Relaxed surfaces of CaIrGa3 (Pm-3m)

Miller indices refer to the conventional cell with roughly a = 6.4 Å. A slab's termination, or an adsorbate's site, needn't be the most stable one. Unless it was free, the lattice is the bulk crystal's, which may come from another functional.

A (110) slab (6 Ca, 18 Ga and 6 Ir atoms), relaxed in r2SCAN with the first 15 atoms held:
30
Lattice="6.3964 0 0 0 9.0459 0 0 0 22.149" pbc="T T F"
Ca 0 0 10.116
Ga 3.198 0 10.116
Ga 1.355 2.606 10.116
Ga 5.041 2.606 10.116
Ir 3.198 4.523 10.116
Ga 1.355 6.44 10.116
Ga 5.041 6.44 10.116
Ga 1.355 4.523 12.033
Ga 5.041 4.523 12.033
Ir 0 2.261 12.378
Ca 3.198 2.261 12.378
Ir 0 6.784 12.378
Ca 3.198 6.784 12.378
Ga 1.355 0 12.722
Ga 5.041 0 12.722
Ga 1.24 0 7.39
Ga 5.156 0 7.39
Ca 3.198 2.25 7.661
Ca 3.198 6.796 7.661
Ir 0 2.24 8.033
Ir 0 6.806 8.033
Ga 1.27 4.523 8.164
Ga 5.127 4.523 8.164
Ir 3.198 0 14.431
Ga 3.198 4.523 14.577
Ga 1.381 1.782 14.795
Ga 5.015 1.782 14.795
Ca 0 4.523 14.796
Ga 1.381 7.264 14.795
Ga 5.015 7.264 14.795

A (110) slab (6 Ca, 18 Ga and 6 Ir atoms), relaxed in r2SCAN with the first 15 atoms held:
30
Lattice="6.3964 0 0 0 9.0459 0 0 0 22.149" pbc="T T F"
Ga 1.24 0 6.14
Ga 5.156 0 6.14
Ca 3.198 2.25 6.411
Ca 3.198 6.796 6.411
Ir 0 2.24 6.783
Ir 0 6.806 6.783
Ga 1.27 4.523 6.914
Ga 5.127 4.523 6.914
Ca 0 0 8.866
Ga 3.198 0 8.866
Ga 1.355 2.606 8.866
Ga 5.041 2.606 8.866
Ir 3.198 4.523 8.866
Ga 1.355 6.44 8.866
Ga 5.041 6.44 8.866
Ga 1.327 4.523 10.856
Ga 5.07 4.523 10.856
Ca 3.198 2.249 11.14
Ir 0 2.259 11.055
Ir 0 6.787 11.055
Ca 3.198 6.797 11.14
Ga 1.282 0 11.538
Ga 5.114 0 11.538
Ir 3.198 0 13.164
Ga 3.198 4.523 13.298
Ga 1.398 1.801 13.587
Ga 4.999 1.801 13.587
Ca 0 4.523 13.62
Ga 1.398 7.245 13.587
Ga 4.999 7.245 13.587

A (110) slab (6 Ca, 18 Ga and 6 Ir atoms), relaxed in r2SCAN with the first 15 atoms held:
30
Lattice="6.3964 0 0 0 9.0459 0 0 0 22.149" pbc="T T F"
Ga 1.381 1.782 6.104
Ga 5.015 1.782 6.104
Ca 0 4.523 6.103
Ga 1.381 7.264 6.104
Ga 5.015 7.264 6.104
Ga 3.198 4.523 6.322
Ir 3.198 0 6.468
Ga 1.355 0 8.177
Ga 5.041 0 8.177
Ir 0 2.261 8.521
Ca 3.198 2.261 8.521
Ir 0 6.784 8.521
Ca 3.198 6.784 8.521
Ga 1.355 4.523 8.866
Ga 5.041 4.523 8.866
Ca 0 0 10.728
Ga 1.401 2.611 10.796
Ga 4.995 2.611 10.796
Ga 1.401 6.435 10.796
Ga 4.995 6.435 10.796
Ga 3.198 0 10.899
Ir 3.198 4.523 10.853
Ga 1.264 4.523 12.742
Ga 5.133 4.523 12.742
Ir 0 2.244 12.852
Ir 0 6.802 12.852
Ca 3.198 2.262 13.303
Ca 3.198 6.784 13.303
Ga 1.243 0 13.456
Ga 5.153 0 13.456

A (110) slab with H added as an adsorbate (6 Ca, 18 Ga, 1 H and 6 Ir atoms), relaxed in r2SCAN with the first 15 atoms held:
31
Lattice="6.3964 0 0 0 9.0459 0 0 0 22.149" pbc="T T F"
Ga 1.24 0 6.14
Ga 5.156 0 6.14
Ca 3.198 2.25 6.411
Ca 3.198 6.796 6.411
Ir 0 2.24 6.783
Ir 0 6.806 6.783
Ga 1.27 4.523 6.914
Ga 5.127 4.523 6.914
Ca 0 0 8.866
Ga 3.198 0 8.866
Ga 1.355 2.606 8.866
Ga 5.041 2.606 8.866
Ir 3.198 4.523 8.866
Ga 1.355 6.44 8.866
Ga 5.041 6.44 8.866
Ga 5.024 4.523 10.775
Ga 1.228 4.523 10.867
Ir 6.337 2.245 11.052
Ir 6.337 6.801 11.052
Ca 3.142 2.312 11.18
Ca 3.142 6.734 11.18
Ga 4.931 0 11.331
Ga 1.16 0 11.692
Ir 3.146 0 13.267
Ga 2.532 4.523 13.307
Ga 5.13 1.594 13.493
Ga 5.13 7.451 13.493
Ga 1.404 1.979 13.649
Ca 5.931 4.523 13.632
Ga 1.404 7.067 13.649
H 3.168 0 14.865

A (110) slab with H added as an adsorbate (6 Ca, 18 Ga, 1 H and 6 Ir atoms), relaxed in r2SCAN with the first 15 atoms held:
31
Lattice="6.3964 0 0 0 9.0459 0 0 0 22.149" pbc="T T F"
Ga 1.381 1.782 6.104
Ga 5.015 1.782 6.104
Ca 0 4.523 6.103
Ga 1.381 7.264 6.104
Ga 5.015 7.264 6.104
Ga 3.198 4.523 6.322
Ir 3.198 0 6.468
Ga 1.355 0 8.177
Ga 5.041 0 8.177
Ir 0 2.261 8.521
Ca 3.198 2.261 8.521
Ir 0 6.784 8.521
Ca 3.198 6.784 8.521
Ga 1.355 4.523 8.866
Ga 5.041 4.523 8.866
Ca 6.264 0 10.714
Ga 1.436 2.559 10.784
Ga 4.998 2.669 10.834
Ir 3.184 4.523 10.804
Ga 4.998 6.377 10.834
Ga 1.436 6.487 10.784
Ga 3.105 0 10.916
Ga 1.325 4.523 12.684
Ir 0.076 2.222 12.835
Ga 5.2 4.523 12.829
Ir 0.076 6.824 12.835
Ga 1.469 0 13.181
Ca 3.331 2.323 13.408
Ca 3.331 6.723 13.408
Ga 5.387 0 13.627
H 4.12 4.523 14.114

A (110) slab with S added as an adsorbate (6 Ca, 18 Ga, 6 Ir and 1 S atoms), relaxed in r2SCAN with the first 15 atoms held:
31
Lattice="6.3964 0 0 0 9.0459 0 0 0 22.149" pbc="T T F"
Ga 1.381 1.782 6.104
Ga 5.015 1.782 6.104
Ca 0 4.523 6.103
Ga 1.381 7.264 6.104
Ga 5.015 7.264 6.104
Ga 3.198 4.523 6.322
Ir 3.198 0 6.468
Ga 1.355 0 8.177
Ga 5.041 0 8.177
Ir 0 2.261 8.521
Ca 3.198 2.261 8.521
Ir 0 6.784 8.521
Ca 3.198 6.784 8.521
Ga 1.355 4.523 8.866
Ga 5.041 4.523 8.866
Ca 0 0 10.761
Ga 3.198 0 10.8
Ga 1.411 2.626 10.799
Ga 4.986 2.626 10.799
Ir 3.198 4.523 10.81
Ga 1.411 6.42 10.799
Ga 4.986 6.42 10.799
Ir 0 2.221 12.83
Ga 1.256 4.523 12.76
Ga 5.141 4.523 12.76
Ir 0 6.825 12.83
Ca 3.198 2.332 13.405
Ca 3.198 6.714 13.405
Ga 1.239 0 13.452
Ga 5.157 0 13.452
S 3.198 0 14.853

A (110) slab with S added as an adsorbate (6 Ca, 18 Ga, 6 Ir and 1 S atoms), relaxed in r2SCAN with the first 15 atoms held:
31
Lattice="6.3964 0 0 0 9.0459 0 0 0 22.149" pbc="T T F"
Ga 1.381 1.782 6.104
Ga 5.015 1.782 6.104
Ca 0 4.523 6.103
Ga 1.381 7.264 6.104
Ga 5.015 7.264 6.104
Ga 3.198 4.523 6.322
Ir 3.198 0 6.468
Ga 1.355 0 8.177
Ga 5.041 0 8.177
Ir 0 2.261 8.521
Ca 3.198 2.261 8.521
Ir 0 6.784 8.521
Ca 3.198 6.784 8.521
Ga 1.355 4.523 8.866
Ga 5.041 4.523 8.866
Ca 0 0 10.686
Ga 1.418 2.641 10.822
Ga 4.978 2.641 10.822
Ir 3.198 4.524 10.766
Ga 1.417 6.405 10.821
Ga 4.98 6.405 10.821
Ga 3.198 0.004 10.928
Ir 0 2.242 12.818
Ir 0 6.807 12.818
Ga 1.317 4.524 12.879
Ga 5.08 4.524 12.879
Ga 1.229 0.002 13.39
Ga 5.168 0.002 13.39
Ca 3.198 2.166 13.39
Ca 3.198 6.884 13.387
S 3.198 4.525 14.542

A (110) slab with S added as an adsorbate (6 Ca, 18 Ga, 6 Ir and 1 S atoms), relaxed in r2SCAN with the first 15 atoms held:
31
Lattice="6.3964 0 0 0 9.0459 0 0 0 22.149" pbc="T T F"
Ga 1.381 1.782 6.104
Ga 5.015 1.782 6.104
Ca 0 4.523 6.103
Ga 1.381 7.264 6.104
Ga 5.015 7.264 6.104
Ga 3.198 4.523 6.322
Ir 3.198 0 6.468
Ga 1.355 0 8.177
Ga 5.041 0 8.177
Ir 0 2.261 8.521
Ca 3.198 2.261 8.521
Ir 0 6.784 8.521
Ca 3.198 6.784 8.521
Ga 1.355 4.523 8.866
Ga 5.041 4.523 8.866
Ir 3.152 4.523 10.731
Ga 2.917 0 10.827
Ca 6.153 0 10.783
Ga 1.446 2.499 10.789
Ga 1.446 6.547 10.788
Ga 5.076 2.858 10.891
Ga 5.077 6.187 10.892
Ga 1.364 4.523 12.543
Ir 0.038 2.217 12.863
Ir 0.04 6.83 12.863
Ga 1.428 0.002 13.279
Ca 3.326 2.357 13.435
Ga 5.447 4.524 13.44
Ca 3.324 6.691 13.434
Ga 5.348 0 13.648
S 3.288 0.001 14.864

A (110) slab with S added as an adsorbate (6 Ca, 18 Ga, 6 Ir and 1 S atoms), relaxed in r2SCAN with the first 15 atoms held:
31
Lattice="6.3964 0 0 0 9.0459 0 0 0 22.149" pbc="T T F"
Ga 1.24 0 6.14
Ga 5.156 0 6.14
Ca 3.198 2.25 6.411
Ca 3.198 6.796 6.411
Ir 0 2.24 6.783
Ir 0 6.806 6.783
Ga 1.27 4.523 6.914
Ga 5.127 4.523 6.914
Ca 0 0 8.866
Ga 3.198 0 8.866
Ga 1.355 2.606 8.866
Ga 5.041 2.606 8.866
Ir 3.198 4.523 8.866
Ga 1.355 6.44 8.866
Ga 5.041 6.44 8.866
Ga 1.328 4.53 10.895
Ga 5.068 4.53 10.895
Ir 0 6.772 11.026
Ca 3.198 6.818 11.047
Ca 3.198 2.258 11.131
Ir 0 2.241 11.245
Ga 1.294 8.998 11.481
Ga 5.103 8.998 11.481
Ir 3.198 9.006 13.126
Ga 3.198 4.731 13.2
Ga 1.452 1.731 13.466
Ga 4.944 1.731 13.466
Ga 1.428 7.16 13.51
Ga 4.969 7.16 13.51
Ca 0 4.529 13.723
S 0 2.201 15.191
